Relaxed crystal structures

SrBi2Ta2O9 (I4/mmm), relaxed in r2SCANh:
{"group": "I4/mmm", "cell": {"a": 3.895, "c": 24.607}, "sites": [["Sr", "2a", 0, 0, 0], ["Bi", "4e", 0, 0, 0.2007], ["Ta", "4e", 0, 0, 0.4137], ["O", "2b", 0, 0, 0.5], ["O", "4d", 0, 0.5, 0.25], ["O", "4e", 0, 0, 0.3376], ["O", "8g", 0, 0.5, 0.0774]]}

Ta2O5 (Pmmn), relaxed in r2SCANh:
{"group": "Pmmn", "origin": 2, "cell": {"a": 3.829, "b": 12.972, "c": 3.868}, "sites": [["Ta", "4e", 0.25, 0.1041, 0.0315], ["O", "2a", 0.25, 0.25, 0.0067], ["O", "4e", 0.25, 0.1008, 0.5102], ["O", "4e", 0.25, 0.5647, 0.9968]]}

Bi2O3 (P-421c), relaxed in r2SCANh:
{"group": "P-42_1c", "cell": {"a": 7.829, "c": 5.639}, "sites": [["Bi", "8e", 0.0273, 0.2584, 0.2451], ["O", "4d", 0, 0.5, 0.3991], ["O", "8e", 0.1787, 0.2109, 0.547]]}

Bi4O7 (P-1), relaxed in r2SCANh:
{"group": "P-1", "cell": {"a": 6.755, "b": 7.015, "c": 7.787, "alpha": 72.56, "beta": 88.66, "gamma": 76.29}, "sites": [["Bi", "1a", 0, 0, 0], ["Bi", "1b", 0, 0, 0.5], ["Bi", "2i", 0.2626, 0.491, 0.3805], ["Bi", "2i", 0.2748, 0.5229, 0.8735], ["Bi", "2i", 0.4861, 0.0069, 0.7591], ["O", "2i", 0.1098, 0.9122, 0.7733], ["O", "2i", 0.1048, 0.6835, 0.5349], ["O", "2i", 0.1055, 0.6857, 0.1315], ["O", "2i", 0.2842, 0.045, 0.4356], ["O", "2i", 0.284, 0.0639, 0.0251], ["O", "2i", 0.4777, 0.3773, 0.6924], ["O", "2i", 0.4749, 0.3368, 0.1311]]}

Sr2Bi2O5 (P21/m), relaxed in r2SCANh:
{"group": "P2_1/m", "cell": {"a": 7.425, "b": 6.172, "c": 7.649, "beta": 104.45}, "sites": [["Sr", "2e", 0.1061, 0.25, 0.1495], ["Sr", "2e", 0.1322, 0.25, 0.6579], ["Bi", "2e", 0.6178, 0.25, 0.0362], ["Bi", "2e", 0.6337, 0.25, 0.526], ["O", "2e", 0.5188, 0.25, 0.7525], ["O", "4f", 0.1722, 0.5111, 0.4092], ["O", "4f", 0.1865, 0.5112, 0.9275]]}

Sr5Ta4O15 (P-3m1), relaxed in r2SCANh:
{"group": "P-3m1", "cell": {"a": 5.651, "c": 11.514}, "sites": [["Sr", "1a", 0, 0, 0], ["Sr", "2d", "1/3", "2/3", 0.2217], ["Sr", "2d", "1/3", "2/3", 0.5595], ["Ta", "2c", 0, 0, 0.3178], ["Ta", "2d", "1/3", "2/3", 0.8953], ["O", "3e", 0.5, 0, 0], ["O", "6i", 0.1651, 0.8349, 0.8076], ["O", "6i", 0.1686, 0.8314, 0.3905]]}

Sr4Ta2O9 (P-3c1), relaxed in r2SCANh:
{"group": "P-3c1", "cell": {"a": 5.893, "c": 15.15}, "sites": [["Sr", "4d", "1/3", "2/3", 0.0282], ["Sr", "4d", "1/3", "2/3", 0.3008], ["Ta", "4c", 0, 0, 0.1488], ["O", "6f", 0.2476, 0, 0.25], ["O", "12g", 0.0433, 0.31, 0.9077]]}
